Relaxed surfaces of RhBi25Mg24Li2Na26 (P4)

Miller indices refer to the conventional cell with roughly a = 16.8 Å, c = 7.8 Å. A slab's termination, or an adsorbate's site, needn't be the most stable one. Unless it was free, the lattice is the bulk crystal's, which may come from another functional.

A (001) slab (25 Bi, 2 Li, 24 Mg, 26 Na and 1 Rh atoms), relaxed in RPBE with the first 26 atoms held:
78
Lattice="17.1405 0 0 0 17.1405 0 0 0 20.4677" pbc="T T F"
Li 8.57 0 10.225
Mg 11.851 0.646 10.212
Mg 4.588 2.617 10.239
Mg 7.93 3.227 10.242
Mg 11.227 3.936 10.211
Mg 14.523 4.588 10.239
Mg 0.646 5.289 10.212
Mg 3.936 5.913 10.211
Mg 7.265 6.566 10.238
Mg 10.574 7.265 10.238
Mg 13.913 7.93 10.242
Li 0 8.57 10.225
Mg 3.227 9.211 10.242
Mg 6.566 9.875 10.238
Mg 9.875 10.574 10.238
Mg 13.204 11.227 10.211
Mg 16.495 11.851 10.212
Mg 2.617 12.553 10.239
Mg 5.913 13.204 10.211
Mg 9.211 13.913 10.242
Mg 12.553 14.523 10.239
Mg 5.289 16.495 10.212
Mg 15.3 1.212 10.309
Mg 1.212 1.84 10.309
Mg 15.928 15.3 10.309
Mg 1.84 15.928 10.309
Na 0 0 7.619
Na 6.646 1.274 7.638
Na 13.211 2.606 7.6
Na 2.606 3.93 7.6
Na 9.26 5.241 7.594
Na 15.867 6.646 7.638
Na 5.241 7.881 7.594
Na 11.9 9.26 7.594
Na 1.274 10.495 7.638
Na 7.881 11.9 7.594
Na 14.534 13.211 7.6
Na 3.93 14.534 7.6
Na 10.495 15.867 7.638
Bi 3.293 0.667 8.311
Bi 9.914 1.993 8.307
Bi 16.473 3.293 8.311
Bi 5.945 4.586 8.334
Bi 12.554 5.945 8.334
Bi 1.993 7.226 8.307
Bi 8.57 8.57 8.325
Bi 15.148 9.914 8.307
Bi 4.586 11.196 8.334
Bi 11.196 12.554 8.334
Bi 0.667 13.848 8.311
Bi 7.226 15.148 8.307
Bi 13.848 16.473 8.311
Rh 0 0 11.766
Bi 6.566 1.321 12.16
Bi 13.225 2.587 12.174
Bi 2.587 3.915 12.174
Bi 9.268 5.258 12.156
Bi 15.82 6.566 12.16
Bi 5.258 7.873 12.156
Bi 11.883 9.268 12.156
Bi 1.321 10.575 12.16
Bi 7.873 11.883 12.156
Bi 14.554 13.225 12.174
Bi 3.915 14.554 12.174
Bi 10.575 15.82 12.16
Na 3.27 0.666 12.829
Na 9.861 1.902 12.831
Na 16.474 3.27 12.829
Na 1.902 7.279 12.831
Na 15.238 9.861 12.831
Na 0.666 13.87 12.829
Na 7.279 15.238 12.831
Na 13.87 16.474 12.829
Na 5.925 4.563 12.885
Na 12.577 5.925 12.885
Na 8.57 8.57 12.871
Na 4.563 11.216 12.885
Na 11.216 12.577 12.885

A (001) slab with C added as an adsorbate (25 Bi, 1 C, 2 Li, 24 Mg, 26 Na and 1 Rh atoms), relaxed in RPBE with the first 52 atoms held:
79
Lattice="17.1405 0 0 0 17.1405 0 0 0 20.4677" pbc="T T F"
Na 13.211 2.606 6.35
Na 2.606 3.93 6.35
Na 9.26 5.241 6.344
Na 5.241 7.881 6.344
Na 11.9 9.26 6.344
Na 7.881 11.9 6.344
Na 14.534 13.211 6.35
Na 3.93 14.534 6.35
Na 0 0 6.369
Na 6.646 1.274 6.388
Na 15.867 6.646 6.388
Na 1.274 10.495 6.388
Na 10.495 15.867 6.388
Bi 3.293 0.667 7.061
Bi 9.914 1.993 7.057
Bi 16.473 3.293 7.061
Bi 5.945 4.586 7.084
Bi 12.554 5.945 7.084
Bi 1.993 7.226 7.057
Bi 8.57 8.57 7.075
Bi 15.148 9.914 7.057
Bi 4.586 11.196 7.084
Bi 11.196 12.554 7.084
Bi 0.667 13.848 7.061
Bi 7.226 15.148 7.057
Bi 13.848 16.473 7.061
Li 8.57 0 8.975
Mg 11.851 0.646 8.962
Mg 4.588 2.617 8.989
Mg 7.93 3.227 8.992
Mg 11.227 3.936 8.961
Mg 14.523 4.588 8.989
Mg 0.646 5.289 8.962
Mg 3.936 5.913 8.961
Mg 7.265 6.566 8.988
Mg 10.574 7.265 8.988
Mg 13.913 7.93 8.992
Li 0 8.57 8.975
Mg 3.227 9.211 8.992
Mg 6.566 9.875 8.988
Mg 9.875 10.574 8.988
Mg 13.204 11.227 8.961
Mg 16.495 11.851 8.962
Mg 2.617 12.553 8.989
Mg 5.913 13.204 8.961
Mg 9.211 13.913 8.992
Mg 12.553 14.523 8.989
Mg 5.289 16.495 8.962
Mg 15.3 1.212 9.059
Mg 1.212 1.84 9.059
Mg 15.928 15.3 9.059
Mg 1.84 15.928 9.059
Rh 0.167 17.03 10.761
Bi 6.557 1.315 10.912
Bi 13.3 2.53 10.95
Bi 2.586 3.961 10.905
Bi 9.305 5.233 10.924
Bi 15.806 6.581 10.904
Bi 5.279 7.853 10.911
Bi 11.854 9.286 10.915
Bi 1.348 10.583 10.915
Bi 7.81 11.916 10.93
Bi 14.527 13.197 10.905
Bi 10.578 15.812 10.899
Bi 3.714 14.698 11.046
C 1.564 16.115 11.413
Na 9.837 1.854 11.572
Na 5.927 4.552 11.629
Na 12.603 5.947 11.639
Na 1.884 7.291 11.569
Na 8.569 8.569 11.629
Na 15.248 9.853 11.565
Na 4.554 11.13 11.649
Na 11.211 12.597 11.633
Na 7.356 15.292 11.582
Na 16.508 3.375 11.66
Na 13.8 16.391 11.663
Na 3.318 0.886 11.804
Na 0.503 13.746 11.792

A (001) slab with C added as an adsorbate (25 Bi, 1 C, 2 Li, 24 Mg, 26 Na and 1 Rh atoms), relaxed in RPBE with the first 52 atoms held:
79
Lattice="17.1405 0 0 0 17.1405 0 0 0 20.4677" pbc="T T F"
Na 13.211 2.606 6.35
Na 2.606 3.93 6.35
Na 9.26 5.241 6.344
Na 5.241 7.881 6.344
Na 11.9 9.26 6.344
Na 7.881 11.9 6.344
Na 14.534 13.211 6.35
Na 3.93 14.534 6.35
Na 0 0 6.369
Na 6.646 1.274 6.388
Na 15.867 6.646 6.388
Na 1.274 10.495 6.388
Na 10.495 15.867 6.388
Bi 3.293 0.667 7.061
Bi 9.914 1.993 7.057
Bi 16.473 3.293 7.061
Bi 5.945 4.586 7.084
Bi 12.554 5.945 7.084
Bi 1.993 7.226 7.057
Bi 8.57 8.57 7.075
Bi 15.148 9.914 7.057
Bi 4.586 11.196 7.084
Bi 11.196 12.554 7.084
Bi 0.667 13.848 7.061
Bi 7.226 15.148 7.057
Bi 13.848 16.473 7.061
Li 8.57 0 8.975
Mg 11.851 0.646 8.962
Mg 4.588 2.617 8.989
Mg 7.93 3.227 8.992
Mg 11.227 3.936 8.961
Mg 14.523 4.588 8.989
Mg 0.646 5.289 8.962
Mg 3.936 5.913 8.961
Mg 7.265 6.566 8.988
Mg 10.574 7.265 8.988
Mg 13.913 7.93 8.992
Li 0 8.57 8.975
Mg 3.227 9.211 8.992
Mg 6.566 9.875 8.988
Mg 9.875 10.574 8.988
Mg 13.204 11.227 8.961
Mg 16.495 11.851 8.962
Mg 2.617 12.553 8.989
Mg 5.913 13.204 8.961
Mg 9.211 13.913 8.992
Mg 12.553 14.523 8.989
Mg 5.289 16.495 8.962
Mg 15.3 1.212 9.059
Mg 1.212 1.84 9.059
Mg 15.928 15.3 9.059
Mg 1.84 15.928 9.059
Rh 0 0 10.6
Bi 6.541 1.326 10.908
Bi 13.197 2.596 10.895
Bi 2.596 3.944 10.895
Bi 9.271 5.263 10.905
Bi 15.814 6.541 10.907
Bi 5.263 7.869 10.904
Bi 11.877 9.271 10.905
Bi 1.326 10.599 10.907
Bi 7.869 11.878 10.905
Bi 14.544 13.197 10.895
Bi 3.944 14.545 10.895
Bi 10.599 15.814 10.907
Na 9.84 1.876 11.568
Na 5.92 4.549 11.634
Na 12.592 5.92 11.634
Na 1.876 7.3 11.568
Na 8.57 8.57 11.628
Na 15.264 9.84 11.568
Na 4.549 11.22 11.634
Na 11.221 12.592 11.634
Na 7.3 15.264 11.568
Na 2.993 0.617 11.729
Na 16.523 2.992 11.729
Na 0.617 14.148 11.729
Na 14.149 16.523 11.729
C 0.001 0 12.304
